Relaxed structures from a DFT study of the reaction O-H* + InMe2(dmp) → O-InMe(dmp)* + CH4 (first ligand exchange; dmp = 3-dimethylaminopropyl) on hydroxylated β-Ga2O3(010), with 5.8 terminal OH and 5.8 bridging OH per nm²

They can include metastable forms and reference structures, such as a clean host or a free molecule. Learned potentials proposed many of the starting structures, and made any amorphous part.

A slab (C7Ga48H50InNO88), relaxed in r2SCAN+rVV10 with the first 64 atoms held:
195
Lattice="11.595 0 0 -2.9132 11.8541 0 0 0 30" pbc="T T F"
H 0.086 2.013 6
H 5.876 2.017 6.003
H 3.481 5.823 6.08
H 9.279 5.826 6.08
H 0.776 6.104 6.14
H 6.575 6.106 6.142
H 3.143 9.469 6.338
H 8.938 9.467 6.337
O 2.661 6.245 6.365
O 8.458 6.245 6.366
O -0.102 5.953 6.536
O 5.697 5.956 6.537
O 2.764 10.25 6.752
O 8.56 10.249 6.75
O -0.211 1.915 6.909
O 5.583 1.913 6.912
H -0.789 7.461 7.335
H 5.008 7.463 7.335
H 4.661 0.448 7.402
H 10.461 0.448 7.402
H -1.98 11.414 7.382
H 3.818 11.414 7.382
H 4.384 3.201 7.571
H 10.173 3.206 7.567
Ga 0.117 4.928 8.009
Ga 5.914 4.929 8.009
Ga 2.827 6.977 7.999
Ga 8.624 6.977 8
O 1.466 0.061 8.066
O 7.263 0.061 8.067
O -1.32 7.886 8.054
O 4.477 7.888 8.054
O 1.3 11.826 8.139
O 7.098 11.827 8.137
O 1.547 3.789 8.156
O 7.344 3.789 8.156
O 4.306 3.982 8.152
O 10.102 3.982 8.155
O 1.374 8.075 8.207
O 7.172 8.075 8.207
Ga 1.709 9.922 8.244
Ga 7.506 9.922 8.243
Ga 1.116 1.959 8.26
Ga 6.912 1.959 8.261
Ga 2.921 4.041 9.534
Ga 8.717 4.042 9.535
Ga 4.236 1.048 9.645
Ga 10.034 1.049 9.644
O 2.686 2.036 9.598
O 8.483 2.036 9.598
O 0.06 5.902 9.586
O 5.857 5.903 9.587
O 2.857 5.961 9.554
O 8.654 5.961 9.555
Ga -0.029 7.827 9.558
Ga 5.768 7.827 9.558
O 0.17 9.835 9.603
O 5.967 9.835 9.604
Ga -1.381 10.825 9.586
Ga 4.416 10.825 9.586
O 2.834 9.941 9.747
O 8.632 9.941 9.747
O 0.026 1.931 9.768
O 5.823 1.93 9.769
O 9.95 3.981 11.048
O -1.291 7.883 11.04
O 4.508 7.876 11.042
O 7.341 3.848 11.132
O 1.54 3.852 11.135
O 4.15 3.984 11.051
Ga -0.035 4.847 11.079
Ga 5.765 4.842 11.076
Ga 2.897 7.005 11.068
Ga 8.699 7.002 11.072
O 1.33 8.017 11.139
O 7.127 8.006 11.139
O 10.077 0.043 11.184
O 4.275 0.051 11.191
Ga 1.329 1.876 11.217
Ga 7.127 1.87 11.216
Ga 1.549 9.995 11.213
Ga 7.344 9.985 11.21
O -1.407 11.82 11.151
O 4.396 11.812 11.156
O 2.775 2.065 12.649
O 8.579 2.052 12.643
Ga 8.789 4.044 12.566
Ga 2.984 4.055 12.567
O 0.046 5.907 12.584
O 5.846 5.885 12.592
O 2.81 5.971 12.59
O 8.621 5.961 12.59
Ga -0.127 7.824 12.568
Ga 5.673 7.802 12.57
O 0.093 9.811 12.647
O 5.892 9.791 12.644
Ga 4.355 1.07 12.733
Ga 10.152 1.055 12.726
O 5.975 1.926 12.747
O 2.703 9.946 12.749
O 8.504 9.928 12.74
Ga -1.484 10.807 12.695
Ga 4.323 10.801 12.706
O 0.167 1.929 12.751
O 4.271 4.004 14.018
O 10.095 3.994 14.005
O -1.422 7.869 14.013
O 4.384 7.855 14.019
Ga 0.072 4.9 14.113
Ga 5.875 4.856 14.112
Ga 2.788 6.988 14.122
Ga 8.6 6.958 14.134
O 10.093 0.018 14.244
Ga 1.426 1.904 14.232
Ga 7.246 1.882 14.234
O 1.628 3.914 14.169
O 7.452 3.903 14.165
O 7.037 7.933 14.166
O 1.228 7.971 14.163
Ga 7.237 9.941 14.226
Ga 1.434 9.983 14.235
O -1.418 11.829 14.233
O 4.29 0.061 14.271
O 4.387 11.813 14.253
Ga 3.173 4.019 15.531
Ga 8.999 4.004 15.527
Ga 5.496 7.827 15.535
Ga -0.314 7.866 15.53
O 5.872 2.021 15.636
O 8.653 2.143 15.573
O 2.791 2.163 15.607
O 5.87 5.919 15.631
O 0.076 5.967 15.628
O 0.035 9.721 15.609
O 5.842 9.681 15.585
O 2.812 5.931 15.652
O 8.631 5.896 15.665
O 2.735 9.893 15.736
O 8.542 9.886 15.749
Ga 10.06 1.005 15.81
Ga 4.257 1.092 15.824
O 0.107 1.949 15.772
Ga -1.418 10.818 15.781
Ga 4.396 10.787 15.798
H 5.384 5.438 16.348
H -0.423 5.494 16.343
H 3.343 6.427 16.339
H 9.147 6.398 16.362
H 7.983 10.309 16.448
H 0.68 1.554 16.47
H 6.203 2.403 16.469
H 2.205 10.299 16.459
H -0.794 3.454 16.98
O 4.343 4.115 16.975
O 10.179 4.195 16.972
O 4.434 7.527 17.026
O -1.397 7.552 16.998
O 1.521 0.003 17.275
O 4.455 0.046 17.287
O 7.287 11.784 17.261
H -1.837 8.316 17.378
H 4.069 8.317 17.435
O 4.522 11.542 17.429
H 6.579 0.019 17.731
H 7.656 2.31 17.661
H 6.403 11.67 17.656
H 0.684 11.797 17.725
H 6.955 3.948 17.791
H 3.949 4.418 17.798
H -2.199 11.742 17.798
C 7.373 3.102 18.356
H 0.235 2.861 19.012
H 5.327 2.78 19.09
H 9.909 6.465 19.222
H 10.774 1.469 19.295
In 9.244 3.809 19.339
C 6.364 2.586 19.389
H 6.438 1.497 19.467
C -0.613 2.496 19.6
C 9.35 5.895 19.966
H 8.357 6.341 20.062
H 8.181 1.027 20.59
H -0.29 2.485 20.645
H 6.39 4.271 20.728
C 6.557 3.19 20.777
H 9.864 5.992 20.925
N 7.925 2.998 21.285
C 8.226 1.587 21.523
H 5.829 2.772 21.491
H 9.236 1.498 21.921
H 7.519 1.142 22.24
H 7.946 4.828 22.298
C 8.141 3.776 22.5
H 9.178 3.671 22.822
H 7.484 3.441 23.318

A slab (C7Ga48H50InNO88), relaxed in r2SCAN+rVV10 with the first 64 atoms held:
195
Lattice="11.595 0 0 -2.9132 11.8541 0 0 0 30" pbc="T T F"
H 0.086 2.013 6
H 5.876 2.017 6.003
H 3.481 5.823 6.08
H 9.279 5.826 6.08
H 0.776 6.104 6.14
H 6.575 6.106 6.142
H 3.143 9.469 6.338
H 8.938 9.467 6.337
O 2.661 6.245 6.365
O 8.458 6.245 6.366
O -0.102 5.953 6.536
O 5.697 5.956 6.537
O 2.764 10.25 6.752
O 8.56 10.249 6.75
O -0.211 1.915 6.909
O 5.583 1.913 6.912
H -0.789 7.461 7.335
H 5.008 7.463 7.335
H 4.661 0.448 7.402
H 10.461 0.448 7.402
H -1.98 11.414 7.382
H 3.818 11.414 7.382
H 4.384 3.201 7.571
H 10.173 3.206 7.567
Ga 0.117 4.928 8.009
Ga 5.914 4.929 8.009
Ga 2.827 6.977 7.999
Ga 8.624 6.977 8
O 1.466 0.061 8.066
O 7.263 0.061 8.067
O -1.32 7.886 8.054
O 4.477 7.888 8.054
O 1.3 11.826 8.139
O 7.098 11.827 8.137
O 1.547 3.789 8.156
O 7.344 3.789 8.156
O 4.306 3.982 8.152
O 10.102 3.982 8.155
O 1.374 8.075 8.207
O 7.172 8.075 8.207
Ga 1.709 9.922 8.244
Ga 7.506 9.922 8.243
Ga 1.116 1.959 8.26
Ga 6.912 1.959 8.261
Ga 2.921 4.041 9.534
Ga 8.717 4.042 9.535
Ga 4.236 1.048 9.645
Ga 10.034 1.049 9.644
O 2.686 2.036 9.598
O 8.483 2.036 9.598
O 0.06 5.902 9.586
O 5.857 5.903 9.587
O 2.857 5.961 9.554
O 8.654 5.961 9.555
Ga -0.029 7.827 9.558
Ga 5.768 7.827 9.558
O 0.17 9.835 9.603
O 5.967 9.835 9.604
Ga -1.381 10.825 9.586
Ga 4.416 10.825 9.586
O 2.834 9.941 9.747
O 8.632 9.941 9.747
O 0.026 1.931 9.768
O 5.823 1.93 9.769
O 4.15 3.984 11.05
O 9.95 3.98 11.048
O -1.291 7.884 11.04
O 4.507 7.876 11.042
O 7.341 3.847 11.134
O 1.54 3.852 11.135
Ga -0.036 4.846 11.078
Ga 5.765 4.841 11.076
Ga 2.897 7.005 11.069
Ga 8.698 7.003 11.072
O 1.331 8.018 11.139
O 7.126 8.006 11.139
O 10.076 0.043 11.184
O 4.274 0.051 11.191
Ga 1.329 1.876 11.216
Ga 7.127 1.87 11.218
Ga 1.549 9.995 11.213
Ga 7.343 9.985 11.209
O -1.406 11.82 11.15
O 4.397 11.813 11.156
O 2.775 2.064 12.649
O 8.579 2.052 12.648
Ga 8.789 4.043 12.568
Ga 2.984 4.054 12.565
O 0.045 5.908 12.582
O 5.846 5.885 12.591
O 2.809 5.971 12.59
O 8.619 5.96 12.589
Ga -0.126 7.824 12.568
Ga 5.671 7.803 12.57
O 0.092 9.811 12.646
O 5.891 9.793 12.644
Ga 4.356 1.07 12.733
Ga 10.152 1.055 12.726
O 0.166 1.93 12.749
O 5.976 1.923 12.749
O 2.703 9.949 12.749
O 8.503 9.928 12.74
Ga -1.485 10.806 12.694
Ga 4.323 10.804 12.707
O 4.271 4.002 14.014
O 10.095 3.996 14.006
O -1.425 7.871 14.012
O 4.382 7.855 14.018
Ga 0.072 4.903 14.113
Ga 5.874 4.857 14.111
Ga 2.787 6.985 14.124
Ga 8.598 6.958 14.131
O 10.091 0.018 14.245
Ga 1.423 1.903 14.229
Ga 7.248 1.885 14.241
O 1.626 3.914 14.168
O 7.45 3.902 14.17
O 7.035 7.935 14.164
O 1.23 7.972 14.16
Ga 7.235 9.941 14.224
Ga 1.434 9.981 14.234
O -1.42 11.827 14.232
O 4.285 0.058 14.27
O 4.389 11.816 14.257
Ga 3.171 4.015 15.526
Ga 9.003 4.006 15.534
Ga 5.493 7.828 15.535
Ga -0.319 7.865 15.531
O 5.868 2.004 15.632
O 8.653 2.148 15.591
O 2.782 2.16 15.609
O 5.87 5.922 15.629
O 0.084 5.976 15.625
O 0.035 9.718 15.61
O 5.84 9.682 15.585
O 2.817 5.924 15.653
O 8.632 5.899 15.664
O 2.734 9.896 15.737
O 8.541 9.881 15.749
Ga 10.057 1.005 15.811
Ga 4.249 1.087 15.821
O 0.105 1.947 15.77
Ga -1.418 10.814 15.778
Ga 4.395 10.789 15.8
H 5.389 5.439 16.348
H -0.418 5.49 16.335
H 3.345 6.418 16.342
H 6.139 2.475 16.44
H 9.154 6.405 16.356
H 7.98 10.307 16.445
H 0.681 1.563 16.469
H 2.202 10.302 16.459
O 4.371 4.092 16.945
O 10.22 4.23 16.95
H -0.757 3.486 16.979
O 4.431 7.53 17.025
O -1.409 7.557 17.001
O 4.443 0.045 17.289
H -1.889 8.326 17.32
O -1.399 11.84 17.282
O 7.28 11.772 17.258
H 7.252 4.03 17.411
H 4.062 8.32 17.43
O 4.52 11.535 17.438
H 6.393 11.655 17.645
H 6.576 0.015 17.736
H 0.668 11.787 17.718
H 4.002 4.294 17.808
H -2.215 11.724 17.788
H 7.468 2.304 17.854
C 7.41 3.323 18.239
H 11.026 1.777 18.65
H 6.535 3.421 18.885
H 0.373 3.154 19.232
In 9.276 3.836 19.301
C -0.524 2.556 19.418
H 9.63 6.539 19.411
C 9.332 5.828 20.184
H 7.271 1.253 20.3
H 9.44 0.637 20.414
H 8.354 6.127 20.567
H 0.251 1.068 20.835
C 11.127 1.897 20.794
H 10.056 5.892 20.998
C 9.767 1.335 21.192
C 7.399 1.784 21.244
N 8.731 2.381 21.293
H 6.643 2.567 21.308
H -0.131 2.616 21.548
H 9.82 0.774 22.139
H 7.243 1.078 22.073
C 8.881 3.164 22.518
H 9.863 3.632 22.549
H 8.131 3.956 22.535
H 8.757 2.535 23.413

A slab (C7Ga48H50InNO88), relaxed in r2SCAN+rVV10 with the first 64 atoms held:
195
Lattice="11.595 0 0 -2.9132 11.8541 0 0 0 30" pbc="T T F"
H 0.086 2.013 6
H 5.876 2.017 6.003
H 3.481 5.823 6.08
H 9.279 5.826 6.08
H 0.776 6.104 6.14
H 6.575 6.106 6.142
H 3.143 9.469 6.338
H 8.938 9.467 6.337
O 2.661 6.245 6.365
O 8.458 6.245 6.366
O -0.102 5.953 6.536
O 5.697 5.956 6.537
O 2.764 10.25 6.752
O 8.56 10.249 6.75
O -0.211 1.915 6.909
O 5.583 1.913 6.912
H -0.789 7.461 7.335
H 5.008 7.463 7.335
H 4.661 0.448 7.402
H 10.461 0.448 7.402
H -1.98 11.414 7.382
H 3.818 11.414 7.382
H 4.384 3.201 7.571
H 10.173 3.206 7.567
Ga 0.117 4.928 8.009
Ga 5.914 4.929 8.009
Ga 2.827 6.977 7.999
Ga 8.624 6.977 8
O 1.466 0.061 8.066
O 7.263 0.061 8.067
O -1.32 7.886 8.054
O 4.477 7.888 8.054
O 1.3 11.826 8.139
O 7.098 11.827 8.137
O 1.547 3.789 8.156
O 7.344 3.789 8.156
O 4.306 3.982 8.152
O 10.102 3.982 8.155
O 1.374 8.075 8.207
O 7.172 8.075 8.207
Ga 1.709 9.922 8.244
Ga 7.506 9.922 8.243
Ga 1.116 1.959 8.26
Ga 6.912 1.959 8.261
Ga 2.921 4.041 9.534
Ga 8.717 4.042 9.535
Ga 4.236 1.048 9.645
Ga 10.034 1.049 9.644
O 2.686 2.036 9.598
O 8.483 2.036 9.598
O 0.06 5.902 9.586
O 5.857 5.903 9.587
O 2.857 5.961 9.554
O 8.654 5.961 9.555
Ga -0.029 7.827 9.558
Ga 5.768 7.827 9.558
O 0.17 9.835 9.603
O 5.967 9.835 9.604
Ga -1.381 10.825 9.586
Ga 4.416 10.825 9.586
O 2.834 9.941 9.747
O 8.632 9.941 9.747
O 0.026 1.931 9.768
O 5.823 1.93 9.769
O 4.15 3.979 11.048
O 9.95 3.981 11.047
O -1.292 7.88 11.043
O 4.505 7.877 11.041
O 1.54 3.848 11.135
O 7.342 3.849 11.133
Ga -0.035 4.844 11.075
Ga 5.763 4.838 11.071
Ga 2.896 7.003 11.072
Ga 8.696 7.002 11.074
O 1.33 8.015 11.139
O 7.125 8.009 11.137
O 4.276 0.049 11.189
O 10.075 0.046 11.185
Ga 1.33 1.871 11.218
Ga 7.128 1.871 11.219
Ga 1.55 9.992 11.214
Ga 7.345 9.988 11.208
O -1.405 11.817 11.154
O 4.396 11.814 11.157
O 8.577 2.06 12.647
Ga 2.984 4.045 12.564
Ga 8.79 4.046 12.565
O 0.05 5.907 12.577
O 5.846 5.89 12.579
O 2.812 5.962 12.592
O 8.617 5.963 12.595
Ga -0.127 7.821 12.571
Ga 5.67 7.808 12.567
O 0.092 9.802 12.648
O 5.887 9.797 12.642
Ga 4.36 1.068 12.731
Ga 10.149 1.061 12.726
O 5.978 1.925 12.747
O 2.777 2.057 12.653
O 2.705 9.944 12.749
O 8.503 9.929 12.734
Ga -1.482 10.806 12.703
Ga 4.319 10.81 12.711
O 0.17 1.923 12.754
O 4.285 4 14.007
O 10.1 4 13.998
O 4.38 7.848 14.018
O -1.418 7.857 14.03
Ga 0.084 4.899 14.103
Ga 5.879 4.874 14.099
Ga 2.792 6.969 14.132
Ga 8.592 6.964 14.138
O 10.075 0.027 14.241
Ga 1.42 1.886 14.239
Ga 7.24 1.891 14.25
O 1.634 3.905 14.165
O 7.446 3.905 14.178
O 7.03 7.937 14.155
O 1.238 7.957 14.165
Ga 1.44 9.971 14.235
Ga 7.227 9.953 14.215
O 4.286 0.046 14.259
O -1.418 11.811 14.251
O 4.376 11.824 14.261
Ga 3.189 4 15.517
Ga 9.013 4.008 15.525
Ga 5.495 7.839 15.531
Ga -0.306 7.856 15.538
O 5.858 1.969 15.647
O 2.784 2.157 15.615
O 8.655 2.155 15.586
O 5.89 5.937 15.617
O 0.112 5.961 15.626
O 0.049 9.708 15.604
O 5.832 9.689 15.582
O 2.842 5.902 15.665
O 8.647 5.898 15.673
O 2.738 9.897 15.742
O 8.526 9.871 15.696
Ga 10.051 0.994 15.821
Ga 4.232 1.055 15.816
O 0.107 1.933 15.779
Ga -1.429 10.767 15.796
Ga 4.394 10.801 15.81
H 5.921 2.666 16.322
H 5.43 5.45 16.343
H -0.402 5.458 16.315
H 3.375 6.402 16.349
H 9.153 6.425 16.362
H 7.984 10.198 16.448
H 0.675 1.506 16.465
H 2.202 10.298 16.464
H -0.699 3.437 16.851
O 4.458 4.051 16.897
O 10.273 4.178 16.92
O 4.438 7.521 17.025
O -1.49 7.682 16.959
O 4.412 0.027 17.291
O -1.418 11.846 17.263
O 7.275 11.791 17.279
H 4.062 8.307 17.43
O 4.524 11.549 17.444
H 7.618 2.78 17.607
H 6.605 0.104 17.713
H 6.388 11.689 17.67
H 0.63 11.767 17.705
H 4.128 4.137 17.794
H -1.134 7.461 17.825
H -2.211 11.708 17.8
H 7.089 4.412 18.072
C 7.508 3.47 18.447
H 0.356 2.666 18.893
H 5.527 2.977 19.265
In 9.508 3.898 19.294
H -0.585 6.183 19.314
H 10.8 1.409 19.361
C 6.592 2.859 19.506
H 9.307 6.685 19.482
H 6.753 1.778 19.559
C -0.478 2.433 19.563
C 10.057 5.96 19.806
H -0.086 2.48 20.582
H 8.386 1.276 20.808
H 6.628 4.548 20.831
C 6.814 3.47 20.886
H -1.376 6.099 20.877
N 8.199 3.3 21.357
H 6.114 3.048 21.625
C 8.484 1.906 21.691
H 9.51 1.823 22.048
H 8.28 5.197 22.238
H 7.802 1.536 22.472
C 8.465 4.157 22.507
H 9.509 4.057 22.804
H 7.829 3.894 23.366

A slab (C7Ga48H50InNO88), relaxed in r2SCAN+rVV10 with the first 64 atoms held:
195
Lattice="11.595 0 0 -2.9132 11.8541 0 0 0 30" pbc="T T F"
H 0.086 2.013 6
H 5.876 2.017 6.003
H 3.481 5.823 6.08
H 9.279 5.826 6.08
H 0.776 6.104 6.14
H 6.575 6.106 6.142
H 3.143 9.469 6.338
H 8.938 9.467 6.337
O 2.661 6.245 6.366
O 8.458 6.245 6.366
O -0.102 5.953 6.536
O 5.697 5.956 6.538
O 2.764 10.25 6.752
O 8.56 10.249 6.75
O -0.211 1.915 6.909
O 5.583 1.913 6.912
H -0.789 7.461 7.334
H 5.008 7.463 7.335
H 4.661 0.448 7.402
H 10.461 0.448 7.402
H -1.98 11.414 7.382
H 3.818 11.414 7.382
H 4.384 3.201 7.571
H 10.173 3.206 7.567
Ga 0.117 4.928 8.009
Ga 5.914 4.929 8.009
Ga 2.827 6.977 7.999
Ga 8.624 6.977 8
O 1.466 0.061 8.066
O 7.262 0.062 8.067
O -1.32 7.886 8.054
O 4.476 7.888 8.054
O 1.3 11.826 8.138
O 7.098 11.827 8.137
O 1.547 3.789 8.156
O 7.344 3.789 8.156
O 4.306 3.982 8.152
O 10.102 3.982 8.155
O 1.374 8.075 8.206
O 7.172 8.075 8.206
Ga 1.709 9.922 8.244
Ga 7.506 9.922 8.244
Ga 1.116 1.959 8.26
Ga 6.912 1.959 8.261
Ga 2.921 4.041 9.534
Ga 8.717 4.042 9.535
Ga 4.236 1.048 9.644
Ga 10.034 1.049 9.644
O 2.686 2.036 9.598
O 8.483 2.036 9.598
O 0.06 5.902 9.586
O 5.857 5.903 9.587
O 2.857 5.961 9.554
O 8.654 5.961 9.554
Ga -0.03 7.827 9.558
Ga 5.768 7.827 9.558
O 0.17 9.834 9.603
O 5.967 9.835 9.604
Ga -1.381 10.825 9.586
Ga 4.416 10.825 9.586
O 2.834 9.941 9.747
O 8.632 9.941 9.747
O 0.026 1.931 9.768
O 5.823 1.93 9.769
O 4.149 3.977 11.047
O 9.947 3.979 11.05
O -1.293 7.88 11.04
O 4.503 7.881 11.041
O 1.541 3.848 11.133
O 7.339 3.847 11.134
Ga -0.037 4.838 11.069
Ga 5.762 4.835 11.065
Ga 2.897 7.002 11.073
Ga 8.695 7.002 11.072
O 1.33 8.014 11.14
O 7.127 8.014 11.139
O 4.276 0.049 11.19
O 10.073 0.048 11.188
Ga 1.33 1.868 11.219
Ga 7.127 1.868 11.222
Ga 1.55 9.993 11.213
Ga 7.347 9.992 11.21
O -1.401 11.814 11.157
O 4.396 11.813 11.158
Ga 2.981 4.042 12.56
Ga 8.783 4.041 12.568
O 0.048 5.901 12.571
O 5.843 5.9 12.564
O 2.815 5.961 12.593
O 8.612 5.96 12.591
Ga -0.124 7.819 12.564
Ga 5.669 7.817 12.564
O 0.092 9.801 12.647
O 5.887 9.798 12.647
Ga 4.353 1.066 12.734
Ga 10.151 1.065 12.732
O 0.172 1.923 12.741
O 5.971 1.923 12.747
O 2.775 2.06 12.658
O 8.573 2.058 12.659
O 2.708 9.94 12.748
O 8.505 9.94 12.742
Ga -1.478 10.812 12.712
Ga 4.32 10.814 12.715
O 4.285 4.004 14.001
O 10.081 4.008 14.011
O 4.387 7.842 14.029
O -1.409 7.85 14.019
Ga 0.074 4.891 14.091
Ga 5.878 4.88 14.074
Ga 2.8 6.96 14.136
Ga 8.604 6.96 14.132
O 1.632 3.91 14.172
O 7.436 3.907 14.172
O 1.246 7.946 14.162
O 7.045 7.941 14.16
Ga 1.444 9.961 14.232
Ga 7.238 9.961 14.224
O 4.269 0.034 14.256
O 10.059 0.031 14.252
Ga 1.407 1.895 14.258
Ga 7.213 1.895 14.262
O -1.434 11.827 14.262
O 4.359 11.825 14.269
Ga 3.198 3.991 15.513
Ga 9.001 3.995 15.539
Ga 5.523 7.842 15.525
Ga -0.293 7.851 15.531
O 0.026 1.96 15.642
O 5.823 1.966 15.649
O 2.779 2.16 15.632
O 8.581 2.16 15.635
O 5.899 5.939 15.594
O 0.109 5.955 15.611
O 0.044 9.699 15.585
O 5.835 9.692 15.574
O 2.849 5.89 15.675
O 8.669 5.897 15.668
O 2.739 9.88 15.743
O 8.548 9.881 15.712
Ga 4.211 1.028 15.822
Ga 10.011 1.021 15.821
Ga -1.405 10.802 15.806
Ga 4.389 10.793 15.81
H -0.061 2.756 16.205
H 5.794 2.729 16.253
H 5.431 5.442 16.309
H -0.339 5.466 16.342
H 3.389 6.375 16.359
H 9.185 6.396 16.362
H 8.015 10.223 16.465
H 2.205 10.291 16.463
O 10.365 4.029 16.853
O 4.509 4.059 16.87
O -1.328 7.532 17.042
O 4.497 7.479 17.049
O 10.233 0.019 17.303
O 1.509 11.852 17.289
H 7.047 4.528 17.449
H -1.732 8.322 17.415
H 7.698 8.237 17.512
H 4.134 8.254 17.489
O -1.268 11.506 17.455
O 4.553 11.494 17.459
H 0.818 0.077 17.719
H 6.651 0.073 17.741
H 0.632 11.696 17.682
H 6.442 11.708 17.691
H 10.034 3.931 17.75
H 4.226 4.064 17.789
H 6.452 9.26 18.206
C 7.376 4.833 18.444
H 8.426 5.134 18.388
C 7.189 8.494 18.449
H 9.008 9.6 19.02
H 7.28 3.979 19.119
In 6.275 6.622 19.144
C 8.196 9.017 19.478
H 3.644 5.964 19.574
H 9.413 7.25 19.633
H 7.7 9.724 20.15
C 4.424 6.319 20.251
C 8.842 7.905 20.299
H 4.068 7.246 20.704
H 8.985 5.315 20.758
H 4.55 5.575 21.042
N 7.842 7.056 20.979
H 9.543 8.316 21.041
C 8.476 5.867 21.546
H 6.58 8.623 21.596
H 7.715 5.222 21.988
C 7.132 7.79 22.027
H 9.207 6.133 22.322
H 6.417 7.124 22.51
H 7.829 8.178 22.784

A slab (C6Ga48H46InNO88), relaxed in r2SCAN+rVV10 with the first 64 atoms held:
190
Lattice="11.595 0 0 -2.9132 11.8541 0 0 0 30" pbc="T T F"
H 0.086 2.013 6
H 5.876 2.017 6.003
H 3.481 5.823 6.08
H 9.279 5.826 6.08
H 0.776 6.104 6.14
H 6.575 6.106 6.142
H 3.143 9.469 6.338
H 8.938 9.467 6.337
O 2.661 6.245 6.365
O 8.458 6.245 6.366
O -0.102 5.953 6.536
O 5.697 5.956 6.537
O 2.764 10.25 6.752
O 8.56 10.249 6.75
O -0.211 1.915 6.909
O 5.583 1.913 6.912
H -0.789 7.461 7.335
H 5.008 7.463 7.335
H 4.661 0.448 7.402
H 10.461 0.448 7.402
H -1.98 11.414 7.382
H 3.818 11.414 7.382
H 4.384 3.201 7.571
H 10.173 3.206 7.567
Ga 0.117 4.928 8.009
Ga 5.914 4.929 8.009
Ga 2.827 6.977 7.999
Ga 8.624 6.977 8
O 1.466 0.061 8.066
O 7.263 0.061 8.067
O -1.32 7.886 8.054
O 4.477 7.888 8.054
O 1.3 11.826 8.139
O 7.098 11.827 8.137
O 1.547 3.789 8.156
O 7.344 3.789 8.156
O 4.306 3.982 8.152
O 10.102 3.982 8.155
O 1.374 8.075 8.207
O 7.172 8.075 8.207
Ga 1.709 9.922 8.244
Ga 7.506 9.922 8.243
Ga 1.116 1.959 8.26
Ga 6.912 1.959 8.261
Ga 2.921 4.041 9.534
Ga 8.717 4.042 9.535
Ga 4.236 1.048 9.645
Ga 10.034 1.049 9.644
O 2.686 2.036 9.598
O 8.483 2.036 9.598
O 0.06 5.902 9.586
O 5.857 5.903 9.587
O 2.857 5.961 9.554
O 8.654 5.961 9.555
Ga -0.029 7.827 9.558
Ga 5.768 7.827 9.558
O 0.17 9.835 9.603
O 5.967 9.835 9.604
Ga -1.381 10.825 9.586
Ga 4.416 10.825 9.586
O 2.834 9.941 9.747
O 8.632 9.941 9.747
O 0.026 1.931 9.768
O 5.823 1.93 9.769
O 4.153 3.979 11.046
O 9.946 3.979 11.047
O -1.294 7.879 11.041
O 4.504 7.882 11.041
O 1.544 3.846 11.13
O 7.338 3.849 11.135
Ga -0.035 4.834 11.065
Ga 5.763 4.842 11.071
Ga 2.896 7.004 11.071
Ga 8.694 7.001 11.078
O 1.328 8.014 11.139
O 7.127 8.015 11.143
O 4.276 0.045 11.188
O 10.072 0.047 11.186
Ga 1.333 1.867 11.217
Ga 7.127 1.87 11.221
Ga 1.548 9.99 11.211
Ga 7.349 9.993 11.216
O -1.4 11.813 11.156
O 4.396 11.814 11.157
Ga 2.987 4.042 12.559
Ga 8.782 4.045 12.564
O 0.048 5.898 12.565
O 5.849 5.907 12.573
O 2.819 5.961 12.589
O 8.609 5.963 12.6
Ga -0.133 7.813 12.569
Ga 5.669 7.823 12.567
Ga 4.357 1.058 12.733
Ga 10.153 1.067 12.729
O 0.177 1.921 12.735
O 5.973 1.915 12.746
O 2.783 2.056 12.657
O 8.573 2.06 12.657
O 0.087 9.799 12.651
O 5.887 9.798 12.658
O 2.705 9.941 12.746
O 8.504 9.938 12.747
Ga -1.483 10.816 12.714
Ga 4.319 10.81 12.707
O 4.301 4.008 13.997
O 10.089 4.002 13.997
O -1.418 7.845 14.024
O 4.383 7.846 14.026
Ga 0.085 4.881 14.079
Ga 5.888 4.893 14.089
Ga 2.795 6.959 14.133
O 10.049 0.032 14.241
O 1.65 3.912 14.153
O 7.438 3.904 14.171
Ga 8.596 6.95 14.156
O 1.239 7.943 14.156
O 7.042 7.95 14.183
Ga 1.423 9.946 14.22
Ga 7.252 9.963 14.249
O 4.27 0.023 14.258
Ga 1.414 1.893 14.252
Ga 7.219 1.9 14.26
O -1.428 11.824 14.264
O 4.351 11.826 14.264
Ga 3.211 4 15.504
Ga 9.021 3.986 15.523
Ga -0.317 7.841 15.545
Ga 5.505 7.841 15.533
O 0.02 2.008 15.607
O 5.822 1.969 15.642
O 2.785 2.173 15.63
O 8.589 2.151 15.643
O 0.127 5.939 15.595
O 5.908 5.946 15.619
O 0.046 9.686 15.607
O 5.822 9.695 15.612
O 2.862 5.89 15.673
O 8.661 5.873 15.683
O 2.733 9.855 15.733
Ga 4.207 1.035 15.806
Ga 10.037 1.008 15.826
O 8.513 9.929 15.756
Ga -1.416 10.779 15.81
Ga 4.373 10.781 15.775
H 5.761 2.749 16.224
H -0.06 2.789 16.187
H -0.335 5.485 16.335
H 5.447 5.453 16.34
H 3.408 6.395 16.348
H 9.205 6.397 16.368
H 2.187 10.254 16.447
H 7.995 10.452 16.449
O 4.528 4.046 16.869
O 10.334 4.029 16.883
O -1.386 7.451 16.982
O 4.432 7.52 17.025
O 7.372 11.792 17.228
O 4.45 0.028 17.297
H 3.958 8.3 17.329
O -1.224 11.643 17.384
O 4.306 11.551 17.433
H 0.851 0.23 17.583
H 3.4 11.848 17.643
H -1.611 8.075 17.72
H 0.657 11.743 17.69
H 10.011 3.893 17.778
H 4.213 4.038 17.776
H 7.33 8.883 18.056
H 8.222 2.483 18.605
In 6.037 11.758 18.831
C 7.267 8.904 19.15
H -0.604 10.318 19.24
H 5.143 9.288 19.258
H 8.748 10.446 19.286
C 8.752 1.978 19.415
N -1.841 8.643 19.378
H 0.246 8.772 19.431
H 9.752 2.405 19.521
H 7.126 7.867 19.474
C 6.074 9.736 19.613
H 8.872 6.758 19.698
C -0.622 9.354 19.747
C 8.575 9.448 19.704
H -0.963 6.791 19.769
C 9.728 7.34 20.035
H 8.212 2.131 20.348
H 6.021 9.747 20.705
H -0.554 9.513 20.836
H 8.49 9.563 20.802
H 9.682 7.438 21.132
